Relaxed structures from a DFT study of an adlayer of atomic F on Co/Si-terminated CoSi(100)

They can include metastable forms and reference structures, such as a clean host or a free molecule. Learned potentials proposed many of the starting structures, and made any amorphous part.

A slab (Co48F15Si48), relaxed in rev-vdW-DF2 with the first 48 atoms held:
111
Lattice="12.4992 0 0 -3.1248 9.3744 0 0 0 22.5" pbc="T T F"
Co 0 2.219 6
Co 6.25 2.219 6
Co 3.125 5.344 6
Co 9.374 5.344 6
Co 0 8.469 6
Co 6.25 8.469 6
Si 0.983 0 6.055
Si 7.232 0 6.055
Si 4.107 3.125 6.055
Si 10.357 3.125 6.055
Si 0.983 6.25 6.055
Si 7.232 6.25 6.055
Si 4.687 0.58 6.874
Si 10.937 0.58 6.874
Co 2.468 1.562 6.929
Co 8.718 1.562 6.929
Si 1.562 3.704 6.874
Si 7.812 3.704 6.874
Co -0.657 4.687 6.929
Co 5.593 4.687 6.929
Si -1.562 6.829 6.874
Si 4.687 6.829 6.874
Co 2.468 7.812 6.929
Co 8.718 7.812 6.929
Co 4.687 2.468 8.21
Co 10.937 2.468 8.21
Co 1.562 5.593 8.21
Co 7.812 5.593 8.21
Co -1.562 8.718 8.21
Co 4.687 8.718 8.21
Si 0.58 1.562 8.264
Si 6.829 1.562 8.264
Si 3.704 4.687 8.264
Si 9.954 4.687 8.264
Si 0.58 7.812 8.264
Si 6.829 7.812 8.264
Co 5.344 0 9.139
Co 11.594 0 9.139
Si 3.125 0.983 9.084
Si 9.374 0.983 9.084
Co 2.219 3.125 9.139
Co 8.469 3.125 9.139
Si 0 4.107 9.084
Si 6.25 4.107 9.084
Co -0.906 6.25 9.139
Co 5.344 6.25 9.139
Si 3.125 7.232 9.084
Si 9.374 7.232 9.084
Co 0.004 2.211 10.394
Co 6.26 2.238 10.411
Co 9.372 5.345 10.405
Co 3.132 5.363 10.398
Co 0.031 8.49 10.38
Co 6.254 8.473 10.409
Si 4.109 3.127 10.464
Si 10.344 3.088 10.509
Si 0.982 6.25 10.496
Si 7.222 6.247 10.514
Si -2.136 9.364 10.505
Si 4.084 9.355 10.538
Co -0.633 4.634 11.249
Co 2.496 1.536 11.273
Co 8.744 1.511 11.272
Si 1.514 3.675 11.339
Co 5.628 4.686 11.273
Si -1.544 6.793 11.272
Co 2.457 7.8 11.322
Co 8.754 7.773 11.304
Si 10.89 0.562 11.388
Si 7.786 3.699 11.361
Si 4.625 6.824 11.406
Si 4.642 0.513 11.452
Co 4.725 2.489 12.518
Co -1.442 8.613 12.547
Co 11.129 2.478 12.61
Co 1.667 5.577 12.58
Co 7.942 5.628 12.65
Co 4.909 8.72 12.627
Si 6.934 1.692 12.748
Si 3.787 4.663 12.673
Si 10.063 4.7 12.726
Si 0.772 1.498 12.761
Si 6.965 7.782 12.81
Si 0.746 7.764 12.945
Co -0.827 6.159 13.299
Co 2.253 3.146 13.399
Co 8.625 3.101 13.377
Co 5.398 6.175 13.435
Co 8.611 9.301 13.368
Co 5.483 0.259 13.538
Si 9.581 7.174 13.682
Si 3.768 1.639 14.433
F 1.347 8.119 14.507
Si 7.455 4.558 14.563
Si 10.748 2.017 14.746
Si 1.264 5.155 14.751
Si 4.621 8.493 14.826
F 5.846 4.589 14.921
F 2.687 0.581 15.037
F 9.141 1.942 15.135
F 4.341 6.886 15.12
F -0.286 5.471 15.237
F 11.294 0.555 15.316
F 1.414 3.57 15.256
F 9.396 7.109 15.296
F 3.423 9.273 15.609
F 4.276 2.372 15.774
F 5.854 8.719 15.819
F 11.293 3 15.873
F 2.103 5.873 15.893
F 8.055 4.797 16.021

A slab (Co48F15Si48), relaxed in rev-vdW-DF2 with the first 48 atoms held:
111
Lattice="12.4992 0 0 -3.1248 9.3744 0 0 0 22.5" pbc="T T F"
Co 0 2.219 6
Co 6.25 2.219 6
Co 3.125 5.344 6
Co 9.374 5.344 6
Co 0 8.469 6
Co 6.25 8.469 6
Si 0.983 0 6.055
Si 7.232 0 6.055
Si 4.107 3.125 6.055
Si 10.357 3.125 6.055
Si 0.983 6.25 6.055
Si 7.232 6.25 6.055
Si 4.687 0.58 6.874
Si 10.937 0.58 6.874
Co 2.468 1.562 6.929
Co 8.718 1.562 6.929
Si 1.562 3.704 6.874
Si 7.812 3.704 6.874
Co -0.657 4.687 6.929
Co 5.593 4.687 6.929
Si -1.562 6.829 6.874
Si 4.687 6.829 6.874
Co 2.468 7.812 6.929
Co 8.718 7.812 6.929
Co 4.687 2.468 8.21
Co 10.937 2.468 8.21
Co 1.562 5.593 8.21
Co 7.812 5.593 8.21
Co -1.562 8.718 8.21
Co 4.687 8.718 8.21
Si 0.58 1.562 8.264
Si 6.829 1.562 8.264
Si 3.704 4.687 8.264
Si 9.954 4.687 8.264
Si 0.58 7.812 8.264
Si 6.829 7.812 8.264
Co 5.344 0 9.139
Co 11.594 0 9.139
Si 3.125 0.983 9.084
Si 9.374 0.983 9.084
Co 2.219 3.125 9.139
Co 8.469 3.125 9.139
Si 0 4.107 9.084
Si 6.25 4.107 9.084
Co -0.906 6.25 9.139
Co 5.344 6.25 9.139
Si 3.125 7.232 9.084
Si 9.374 7.232 9.084
Co 0.031 2.245 10.411
Co 6.265 2.236 10.391
Co 3.123 5.355 10.395
Co 9.384 5.357 10.394
Co 0.005 8.486 10.402
Co 6.257 8.46 10.397
Si 0.977 0.011 10.502
Si 10.368 3.116 10.484
Si 4.083 3.151 10.524
Si 0.977 6.207 10.524
Si 7.222 6.247 10.504
Si 4.111 9.328 10.497
Co 8.729 1.517 11.247
Si 4.714 0.552 11.28
Si 7.835 3.675 11.27
Co -0.619 4.651 11.292
Si -1.596 6.816 11.341
Co 2.486 7.758 11.262
Co 8.747 7.803 11.275
Si 10.877 0.545 11.358
Co 2.484 1.526 11.373
Co 5.588 4.657 11.36
Si 4.613 6.802 11.406
Si 1.533 3.674 11.485
Co 4.786 2.435 12.545
Co 11.035 2.434 12.556
Co 7.848 5.506 12.559
Co -1.489 8.747 12.593
Co 4.902 8.748 12.609
Si 6.915 1.598 12.726
Si 10.063 4.707 12.725
Co 1.686 5.596 12.677
Si 0.655 7.837 12.729
Si 6.989 7.735 12.756
Si 0.631 1.523 12.918
Si 3.805 4.663 13.155
Co 8.584 3.07 13.294
Co 2.4 9.27 13.29
Co 5.425 6.209 13.395
Co -0.863 6.285 13.376
Co 8.446 9.316 13.427
Co 2.452 2.966 13.465
Si 3.421 0.809 13.663
Si 6.446 4.006 13.653
Si 9.86 7.637 14.301
F 0.986 1.99 14.538
Si 10.626 2.143 14.73
F 3.681 4.117 14.801
F 8.803 6.46 14.787
Si 4.52 8.389 14.777
Si 1.169 5.438 14.916
F 9.035 2.235 15.188
F 11.036 0.643 15.321
F 3.258 0.67 15.266
F 6.314 3.847 15.259
F -0.436 5.762 15.291
F 4.631 6.804 15.258
F 3.041 8.866 15.318
F 1.891 6.607 15.731
F -2.18 8.188 15.738
F 11.274 3.132 15.79
F 1.345 4.153 15.842
F 5.485 9.064 15.847

A slab (Co48F18Si48), relaxed in rev-vdW-DF2 with the first 48 atoms held:
114
Lattice="12.4992 0 0 -3.1248 9.3744 0 0 0 22.5" pbc="T T F"
Co 0 2.219 6
Co 6.25 2.219 6
Co 3.125 5.344 6
Co 9.374 5.344 6
Co 0 8.469 6
Co 6.25 8.469 6
Si 0.983 0 6.055
Si 7.232 0 6.055
Si 4.107 3.125 6.055
Si 10.357 3.125 6.055
Si 0.983 6.25 6.055
Si 7.232 6.25 6.055
Si 4.687 0.58 6.874
Si 10.937 0.58 6.874
Co 2.468 1.562 6.929
Co 8.718 1.562 6.929
Si 1.562 3.704 6.874
Si 7.812 3.704 6.874
Co -0.657 4.687 6.929
Co 5.593 4.687 6.929
Si -1.562 6.829 6.874
Si 4.687 6.829 6.874
Co 2.468 7.812 6.929
Co 8.718 7.812 6.929
Co 4.687 2.468 8.21
Co 10.937 2.468 8.21
Co 1.562 5.593 8.21
Co 7.812 5.593 8.21
Co -1.562 8.718 8.21
Co 4.687 8.718 8.21
Si 0.58 1.562 8.264
Si 6.829 1.562 8.264
Si 3.704 4.687 8.264
Si 9.954 4.687 8.264
Si 0.58 7.812 8.264
Si 6.829 7.812 8.264
Co 5.344 0 9.139
Co 11.594 0 9.139
Si 3.125 0.983 9.084
Si 9.374 0.983 9.084
Co 2.219 3.125 9.139
Co 8.469 3.125 9.139
Si 0 4.107 9.084
Si 6.25 4.107 9.084
Co -0.906 6.25 9.139
Co 5.344 6.25 9.139
Si 3.125 7.232 9.084
Si 9.374 7.232 9.084
Co -0.008 2.226 10.389
Co 6.268 2.236 10.378
Co 3.117 5.351 10.389
Co 9.393 5.361 10.378
Co 0.018 8.485 10.378
Co 6.242 8.476 10.389
Si 4.111 3.114 10.474
Si 10.337 3.112 10.539
Si 0.963 6.237 10.539
Si 7.236 6.238 10.474
Si -2.139 9.363 10.474
Si 4.087 9.362 10.54
Co 2.508 1.542 11.244
Co 5.633 4.667 11.244
Co 8.758 7.792 11.244
Co 8.714 1.553 11.312
Co -0.661 4.678 11.312
Co 2.464 7.803 11.312
Si 10.854 0.546 11.38
Si 4.625 0.558 11.417
Si 1.48 3.671 11.38
Si 7.75 3.683 11.417
Si -1.625 6.807 11.417
Si 4.605 6.796 11.38
Co 4.889 2.545 12.546
Co 8.014 5.67 12.546
Co -1.36 8.795 12.546
Co 11.137 2.414 12.63
Co 1.763 5.539 12.63
Co 4.887 8.663 12.63
Si 0.709 1.504 12.697
Si 3.834 4.629 12.697
Si 6.959 7.753 12.697
Si 7.13 1.452 12.953
Si 10.255 4.577 12.953
Si 0.88 7.702 12.952
Co 2.285 3.042 13.39
Co 5.41 6.167 13.39
Co 8.534 9.291 13.39
Co 5.399 0.248 13.481
Co 8.523 3.373 13.481
Co -0.851 6.498 13.481
F 7.65 1.931 14.544
F 10.775 5.057 14.544
F 1.4 8.182 14.543
Si 4.504 1.938 14.634
Si 7.629 5.063 14.635
Si -1.746 8.188 14.634
F 10.256 0.523 14.893
Si 10.9 2.048 14.854
F 0.882 3.647 14.892
Si 1.525 5.171 14.853
F 4.006 6.771 14.892
Si 4.65 8.296 14.853
F 2.926 1.833 15.093
F 6.05 4.958 15.094
F 9.175 8.082 15.093
F 9.86 2.879 15.762
F 0.484 6.002 15.761
F 3.61 9.127 15.762
F -0.386 1.79 15.87
F 2.739 4.916 15.87
F 5.864 8.041 15.87
F 5.168 2.5 15.966
F 8.293 5.625 15.966
F -1.082 8.749 15.966

A slab (Co48F18Si48), relaxed in rev-vdW-DF2 with the first 48 atoms held:
114
Lattice="12.4992 0 0 -3.1248 9.3744 0 0 0 22.5" pbc="T T F"
Co 0 2.219 6
Co 6.25 2.219 6
Co 3.125 5.344 6
Co 9.374 5.344 6
Co 0 8.469 6
Co 6.25 8.469 6
Si 0.983 0 6.055
Si 7.232 0 6.055
Si 4.107 3.125 6.055
Si 10.357 3.125 6.055
Si 0.983 6.25 6.055
Si 7.232 6.25 6.055
Si 4.687 0.58 6.874
Si 10.937 0.58 6.874
Co 2.468 1.562 6.929
Co 8.718 1.562 6.929
Si 1.562 3.704 6.874
Si 7.812 3.704 6.874
Co -0.657 4.687 6.929
Co 5.593 4.687 6.929
Si -1.562 6.829 6.874
Si 4.687 6.829 6.874
Co 2.468 7.812 6.929
Co 8.718 7.812 6.929
Co 4.687 2.468 8.21
Co 10.937 2.468 8.21
Co 1.562 5.593 8.21
Co 7.812 5.593 8.21
Co -1.562 8.718 8.21
Co 4.687 8.718 8.21
Si 0.58 1.562 8.264
Si 6.829 1.562 8.264
Si 3.704 4.687 8.264
Si 9.954 4.687 8.264
Si 0.58 7.812 8.264
Si 6.829 7.812 8.264
Co 5.344 0 9.139
Co 11.594 0 9.139
Si 3.125 0.983 9.084
Si 9.374 0.983 9.084
Co 2.219 3.125 9.139
Co 8.469 3.125 9.139
Si 0 4.107 9.084
Si 6.25 4.107 9.084
Co -0.906 6.25 9.139
Co 5.344 6.25 9.139
Si 3.125 7.232 9.084
Si 9.374 7.232 9.084
Co -0.015 2.224 10.38
Co 6.267 2.251 10.396
Co 3.125 5.342 10.395
Co 9.384 5.363 10.387
Co 0.036 8.482 10.389
Co 6.234 8.458 10.393
Si 4.121 3.128 10.507
Si 10.328 3.114 10.537
Si 0.974 6.231 10.503
Si 7.244 6.22 10.546
Si -2.121 9.362 10.483
Si 4.087 9.362 10.498
Si 10.868 0.544 11.31
Co 8.682 1.535 11.303
Co 2.517 1.552 11.25
Si 1.513 3.716 11.3
Co -0.67 4.663 11.319
Co 5.657 4.674 11.301
Co 2.459 7.797 11.277
Co 8.791 7.766 11.306
Si 4.66 0.566 11.354
Si 7.785 3.686 11.383
Si -1.58 6.77 11.383
Si 4.614 6.792 11.364
Co -1.441 8.709 12.536
Si 0.676 1.6 12.607
Co 11.028 2.322 12.605
Co 4.778 2.487 12.599
Co 1.714 5.55 12.615
Co 4.762 8.658 12.586
Si 3.837 4.698 12.715
Co 8.073 5.662 12.703
Si 6.905 7.887 12.657
Si 0.794 7.703 12.826
Si 6.994 1.41 12.905
Si 10.175 4.552 12.947
Co 2.2 3.136 13.347
Co 8.608 9.285 13.318
Co 5.254 0.187 13.444
Co 8.486 3.269 13.427
Co -0.764 6.312 13.429
Co 5.526 6.277 13.396
Si 8.968 7.208 14.144
Si 3.433 1.441 14.239
Si 6.79 4.6 14.338
F 2.262 0.229 14.421
F 7.542 1.891 14.475
F -1.521 4.748 14.454
F 1.123 8.193 14.465
F 5.585 3.467 14.573
Si 4.278 8.085 14.737
Si 10.683 1.666 14.79
F -1.967 7.161 14.796
Si 1.585 5.013 14.88
F 0.932 3.468 15.001
F 3.102 7.017 15.04
F 9.567 0.574 15.189
F 12.006 0.723 15.242
F 5.501 7.118 15.338
F 8.243 7.256 15.576
F 3.684 1.749 15.791
F 2.864 4.707 15.799
F 0.589 5.879 15.785
F 7.191 4.808 15.874
F 4.01 9.137 15.905
F 10.603 2.722 15.979

A slab (Co48F18Si48), relaxed in rev-vdW-DF2 with the first 48 atoms held:
114
Lattice="12.4992 0 0 -3.1248 9.3744 0 0 0 22.5" pbc="T T F"
Co 0 2.219 6
Co 6.25 2.219 6
Co 3.125 5.344 6
Co 9.374 5.344 6
Co 0 8.469 6
Co 6.25 8.469 6
Si 0.983 0 6.055
Si 7.232 0 6.055
Si 4.107 3.125 6.055
Si 10.357 3.125 6.055
Si 0.983 6.25 6.055
Si 7.232 6.25 6.055
Si 4.687 0.58 6.874
Si 10.937 0.58 6.874
Co 2.468 1.562 6.929
Co 8.718 1.562 6.929
Si 1.562 3.704 6.874
Si 7.812 3.704 6.874
Co -0.657 4.687 6.929
Co 5.593 4.687 6.929
Si -1.562 6.829 6.874
Si 4.687 6.829 6.874
Co 2.468 7.812 6.929
Co 8.718 7.812 6.929
Co 4.687 2.468 8.21
Co 10.937 2.468 8.21
Co 1.562 5.593 8.21
Co 7.812 5.593 8.21
Co -1.562 8.718 8.21
Co 4.687 8.718 8.21
Si 0.58 1.562 8.264
Si 6.829 1.562 8.264
Si 3.704 4.687 8.264
Si 9.954 4.687 8.264
Si 0.58 7.812 8.264
Si 6.829 7.812 8.264
Co 5.344 0 9.139
Co 11.594 0 9.139
Si 3.125 0.983 9.084
Si 9.374 0.983 9.084
Co 2.219 3.125 9.139
Co 8.469 3.125 9.139
Si 0 4.107 9.084
Si 6.25 4.107 9.084
Co -0.906 6.25 9.139
Co 5.344 6.25 9.139
Si 3.125 7.232 9.084
Si 9.374 7.232 9.084
Co 0.041 2.251 10.41
Co 6.261 2.251 10.399
Co 3.106 5.324 10.413
Co 9.369 5.35 10.409
Co 0.008 8.51 10.397
Co 6.296 8.461 10.41
Si 4.118 9.363 10.441
Si 0.97 0.013 10.472
Si 10.369 3.118 10.476
Si 7.227 6.223 10.51
Si 0.963 6.268 10.504
Si 4.066 3.133 10.722
Co 8.805 1.512 11.229
Co 2.493 1.536 11.291
Si 7.843 3.658 11.335
Si 1.496 3.777 11.31
Co -0.647 4.688 11.265
Si -1.6 6.83 11.29
Co 2.488 7.742 11.273
Co 8.707 7.832 11.345
Si 4.692 0.554 11.356
Si 10.959 0.587 11.373
Si 4.632 6.719 11.364
Co 5.606 4.624 11.468
Co 4.704 8.653 12.445
Co -1.497 8.709 12.511
Co 11.083 2.477 12.559
Co 7.778 5.544 12.617
Si 7.089 1.462 12.669
Co 5.062 2.371 12.734
Si 10.053 4.704 12.705
Co 1.375 5.666 12.719
Si 6.84 7.785 12.708
Si 0.782 1.649 12.803
Si 0.65 7.942 12.778
Co 2.913 3.358 12.97
Co 8.739 2.989 13.328
Co -0.964 6.297 13.335
Co 2.433 9.286 13.347
Co 11.934 0.073 13.454
Si 3.346 5.569 13.521
Co 5.37 6.305 13.481
Si 6.382 3.966 13.75
F 1.329 2.567 14.115
F 7.08 8.739 14.099
Si 9.859 7.558 14.232
F 8.605 6.461 14.529
Si 4.421 1.376 14.64
F 3.453 4.291 14.678
Si 10.889 2.105 14.786
F 7.5 3.327 14.874
F 5.824 4.938 15.004
Si 0.872 5.735 14.987
F 3.459 8.65 15.125
F 2.987 0.901 15.178
F 9.422 1.623 15.275
F -0.752 5.749 15.324
Si 4.632 7.488 15.287
F 11.863 0.898 15.395
F 1.296 7.118 15.684
F -2.282 7.935 15.749
F 11.25 3.288 15.786
F 5.143 1.882 15.975
F 1.323 4.585 15.982
F 5.72 8.213 16.192
F 3.921 6.477 16.306

A slab (Co48F18Si48), relaxed in rev-vdW-DF2 with the first 48 atoms held:
114
Lattice="12.4992 0 0 -3.1248 9.3744 0 0 0 22.5" pbc="T T F"
Co 0 2.219 6
Co 6.25 2.219 6
Co 3.125 5.344 6
Co 9.374 5.344 6
Co 0 8.469 6
Co 6.25 8.469 6
Si 0.983 0 6.055
Si 7.232 0 6.055
Si 4.107 3.125 6.055
Si 10.357 3.125 6.055
Si 0.983 6.25 6.055
Si 7.232 6.25 6.055
Si 4.687 0.58 6.874
Si 10.937 0.58 6.874
Co 2.468 1.562 6.929
Co 8.718 1.562 6.929
Si 1.562 3.704 6.874
Si 7.812 3.704 6.874
Co -0.657 4.687 6.929
Co 5.593 4.687 6.929
Si -1.562 6.829 6.874
Si 4.687 6.829 6.874
Co 2.468 7.812 6.929
Co 8.718 7.812 6.929
Co 4.687 2.468 8.21
Co 10.937 2.468 8.21
Co 1.562 5.593 8.21
Co 7.812 5.593 8.21
Co -1.562 8.718 8.21
Co 4.687 8.718 8.21
Si 0.58 1.562 8.264
Si 6.829 1.562 8.264
Si 3.704 4.687 8.264
Si 9.954 4.687 8.264
Si 0.58 7.812 8.264
Si 6.829 7.812 8.264
Co 5.344 0 9.139
Co 11.594 0 9.139
Si 3.125 0.983 9.084
Si 9.374 0.983 9.084
Co 2.219 3.125 9.139
Co 8.469 3.125 9.139
Si 0 4.107 9.084
Si 6.25 4.107 9.084
Co -0.906 6.25 9.139
Co 5.344 6.25 9.139
Si 3.125 7.232 9.084
Si 9.374 7.232 9.084
Co -0.008 2.226 10.389
Co 6.268 2.236 10.378
Co 3.117 5.351 10.389
Co 9.393 5.361 10.377
Co 0.019 8.486 10.378
Co 6.242 8.476 10.389
Si 4.112 3.114 10.474
Si 10.337 3.112 10.54
Si 0.963 6.237 10.539
Si 7.236 6.238 10.474
Si -2.138 9.363 10.474
Si 4.088 9.362 10.539
Co 2.509 1.543 11.244
Co 5.634 4.668 11.244
Co 8.758 7.792 11.244
Co 8.714 1.554 11.311
Co -0.661 4.678 11.311
Co 2.464 7.803 11.311
Si 10.854 0.546 11.381
Si 4.625 0.558 11.418
Si 1.48 3.671 11.381
Si 7.75 3.683 11.418
Si -1.625 6.807 11.418
Si 4.604 6.796 11.381
Co 4.891 2.546 12.546
Co 8.017 5.671 12.547
Co -1.359 8.795 12.547
Co 11.138 2.413 12.63
Co 1.764 5.539 12.63
Co 4.888 8.664 12.63
Si 0.711 1.503 12.697
Si 3.836 4.628 12.697
Si 6.96 7.753 12.697
Si 7.132 1.453 12.954
Si 10.258 4.576 12.955
Si 0.882 7.702 12.953
Co 2.284 3.042 13.39
Co 5.409 6.168 13.39
Co 8.534 9.291 13.39
Co 5.4 0.249 13.482
Co 8.525 3.374 13.482
Co -0.85 6.498 13.481
F 7.655 1.933 14.544
F 10.783 5.056 14.545
F 1.405 8.183 14.543
Si 4.505 1.94 14.634
Si 7.631 5.065 14.635
Si -1.744 8.188 14.635
F 10.255 0.523 14.893
Si 10.906 2.046 14.853
F 0.88 3.65 14.893
Si 1.532 5.171 14.853
F 4.004 6.774 14.894
Si 4.654 8.296 14.853
F 2.926 1.835 15.093
F 6.052 4.962 15.094
F 9.176 8.084 15.093
F 9.873 2.879 15.767
F 0.502 6.006 15.767
F 3.62 9.131 15.765
F -0.376 1.782 15.863
F 2.75 4.904 15.863
F 5.871 8.033 15.864
F 5.169 2.501 15.966
F 8.296 5.625 15.967
F -1.08 8.749 15.966

A slab (Co48F18Si48), relaxed in rev-vdW-DF2 with the first 48 atoms held:
114
Lattice="12.4992 0 0 -3.1248 9.3744 0 0 0 22.5" pbc="T T F"
Co 0 2.219 6
Co 6.25 2.219 6
Co 3.125 5.344 6
Co 9.374 5.344 6
Co 0 8.469 6
Co 6.25 8.469 6
Si 0.983 0 6.055
Si 7.232 0 6.055
Si 4.107 3.125 6.055
Si 10.357 3.125 6.055
Si 0.983 6.25 6.055
Si 7.232 6.25 6.055
Si 4.687 0.58 6.874
Si 10.937 0.58 6.874
Co 2.468 1.562 6.929
Co 8.718 1.562 6.929
Si 1.562 3.704 6.874
Si 7.812 3.704 6.874
Co -0.657 4.687 6.929
Co 5.593 4.687 6.929
Si -1.562 6.829 6.874
Si 4.687 6.829 6.874
Co 2.468 7.812 6.929
Co 8.718 7.812 6.929
Co 4.687 2.468 8.21
Co 10.937 2.468 8.21
Co 1.562 5.593 8.21
Co 7.812 5.593 8.21
Co -1.562 8.718 8.21
Co 4.687 8.718 8.21
Si 0.58 1.562 8.264
Si 6.829 1.562 8.264
Si 3.704 4.687 8.264
Si 9.954 4.687 8.264
Si 0.58 7.812 8.264
Si 6.829 7.812 8.264
Co 5.344 0 9.139
Co 11.594 0 9.139
Si 3.125 0.983 9.084
Si 9.374 0.983 9.084
Co 2.219 3.125 9.139
Co 8.469 3.125 9.139
Si 0 4.107 9.084
Si 6.25 4.107 9.084
Co -0.906 6.25 9.139
Co 5.344 6.25 9.139
Si 3.125 7.232 9.084
Si 9.374 7.232 9.084
Co 0.001 8.491 10.333
Co 0.008 2.198 10.379
Co 6.267 2.248 10.407
Co 3.112 5.342 10.375
Co 9.369 5.348 10.415
Co 6.235 8.482 10.396
Si 4.113 3.147 10.548
Si 10.361 3.121 10.47
Si 7.218 6.227 10.512
Si 0.965 6.292 10.525
Si 4.053 9.353 10.517
Si -2.115 9.33 10.559
Si 1.508 3.696 11.233
Co -0.661 4.699 11.244
Co 8.79 7.781 11.242
Si 10.979 0.53 11.281
Co 2.465 1.551 11.291
Co 5.648 4.68 11.308
Si -1.541 6.944 11.35
Co 8.706 1.529 11.376
Si 7.755 3.718 11.376
Si 4.583 6.742 11.387
Co 2.463 7.771 11.365
Si 4.378 0.295 11.801
Co 4.689 2.366 12.537
Co 10.959 2.386 12.526
Si 9.994 4.678 12.616
Co 1.508 5.489 12.594
Si 6.93 7.788 12.609
Co 4.831 8.695 12.615
Si 6.82 1.516 12.717
Co 7.9 5.685 12.715
Co -0.872 8.897 12.726
Si 0.722 1.511 12.839
Co 2.174 3.238 13.24
Co 8.504 3.161 13.405
Co -0.972 6.197 13.351
Si 0.935 7.501 13.434
Co 8.406 9.318 13.433
Si 9.488 0.854 13.492
Co 5.422 6.218 13.451
Co 2.471 9.195 13.654
Si 3.339 5.534 13.833
Si 0.277 4.361 14.168
F -0.966 3.225 14.382
F 4.947 3.213 14.433
F 0.254 1.093 14.527
F 6.686 1.353 14.462
Si 8.729 6.438 14.685
Si 4.865 7.845 14.749
Si 2.694 0.376 14.799
Si 5.872 4.573 14.812
F 7.328 3.735 14.901
F 9.21 1.55 14.969
F 2.565 2.034 14.987
F -2.119 6.476 14.991
F 8.533 8.061 15.011
F 0.945 7.28 15.076
F 4.317 0.419 15.184
F 3.079 5.279 15.416
F 3.418 8.145 15.45
F 0.456 4.641 15.734
F 5.854 8.288 15.928
F 8.244 5.834 16.079
F -1.083 9.17 16.126
F 5.613 4.705 16.375

A slab (Co48F18Si48), relaxed in rev-vdW-DF2 with the first 48 atoms held:
114
Lattice="12.4992 0 0 -3.1248 9.3744 0 0 0 22.5" pbc="T T F"
Co 0 2.219 6
Co 6.25 2.219 6
Co 3.125 5.344 6
Co 9.374 5.344 6
Co 0 8.469 6
Co 6.25 8.469 6
Si 0.983 0 6.055
Si 7.232 0 6.055
Si 4.107 3.125 6.055
Si 10.357 3.125 6.055
Si 0.983 6.25 6.055
Si 7.232 6.25 6.055
Si 4.687 0.58 6.874
Si 10.937 0.58 6.874
Co 2.468 1.562 6.929
Co 8.718 1.562 6.929
Si 1.562 3.704 6.874
Si 7.812 3.704 6.874
Co -0.657 4.687 6.929
Co 5.593 4.687 6.929
Si -1.562 6.829 6.874
Si 4.687 6.829 6.874
Co 2.468 7.812 6.929
Co 8.718 7.812 6.929
Co 4.687 2.468 8.21
Co 10.937 2.468 8.21
Co 1.562 5.593 8.21
Co 7.812 5.593 8.21
Co -1.562 8.718 8.21
Co 4.687 8.718 8.21
Si 0.58 1.562 8.264
Si 6.829 1.562 8.264
Si 3.704 4.687 8.264
Si 9.954 4.687 8.264
Si 0.58 7.812 8.264
Si 6.829 7.812 8.264
Co 5.344 0 9.139
Co 11.594 0 9.139
Si 3.125 0.983 9.084
Si 9.374 0.983 9.084
Co 2.219 3.125 9.139
Co 8.469 3.125 9.139
Si 0 4.107 9.084
Si 6.25 4.107 9.084
Co -0.906 6.25 9.139
Co 5.344 6.25 9.139
Si 3.125 7.232 9.084
Si 9.374 7.232 9.084
Co 0.02 2.233 10.441
Co 6.274 2.218 10.401
Co 3.146 5.369 10.412
Co 9.417 5.362 10.378
Co 0.013 8.488 10.396
Co 6.247 8.487 10.383
Si 4.126 3.091 10.498
Si 10.362 3.153 10.475
Si 7.23 6.27 10.489
Si -2.132 9.362 10.461
Si 0.962 6.3 10.577
Si 4.075 9.354 10.551
Si 7.79 3.717 11.205
Co 2.516 1.547 11.311
Co 8.769 1.517 11.275
Si 1.583 3.679 11.329
Co -0.597 4.671 11.293
Co 5.615 4.656 11.284
Si -1.637 6.856 11.289
Co 8.699 7.817 11.293
Si 10.89 0.513 11.406
Si 4.633 0.557 11.417
Si 4.658 6.787 11.396
Co 2.47 7.793 11.36
Co 10.926 2.473 12.484
Co 7.992 5.536 12.49
Si 0.658 1.429 12.631
Co 4.956 2.595 12.63
Co 1.66 5.51 12.554
Co 4.787 8.641 12.597
Co -1.519 8.696 12.566
Si 7.117 1.717 12.819
Si 3.852 4.644 12.833
Si 10.269 4.911 12.913
Si 6.978 7.766 12.876
Co 8.819 3.226 13.168
Co -0.436 6.457 13.176
Co 5.59 0.189 13.358
Co 2.384 3.154 13.418
Co 5.596 6.17 13.386
Co 8.613 9.372 13.484
Si 6.711 4.082 13.71
Si 0.525 8.421 13.671
F 0.513 2.542 13.93
Si -2.149 7.598 14.412
F 4.24 5.069 14.461
F 7.394 8.12 14.519
Si 4.438 1.694 14.594
Si 4.032 7.918 14.637
F 2.737 6.919 14.686
F 2.82 1.807 14.945
F 9.303 6.446 14.884
F 11.075 1.307 15.03
Si 9.597 2.106 14.953
Si 0.308 5.402 15.032
F 1.684 4.458 15.092
F 8.677 0.843 15.335
F 6.587 4.078 15.322
F 0.505 8.722 15.296
F 3.25 9.162 15.386
F -0.797 4.312 15.459
F 4.992 7.384 15.806
F -2.011 8.38 15.802
F 5.02 2.008 16.032
F 9.593 2.987 16.273
F 0.498 6.271 16.351
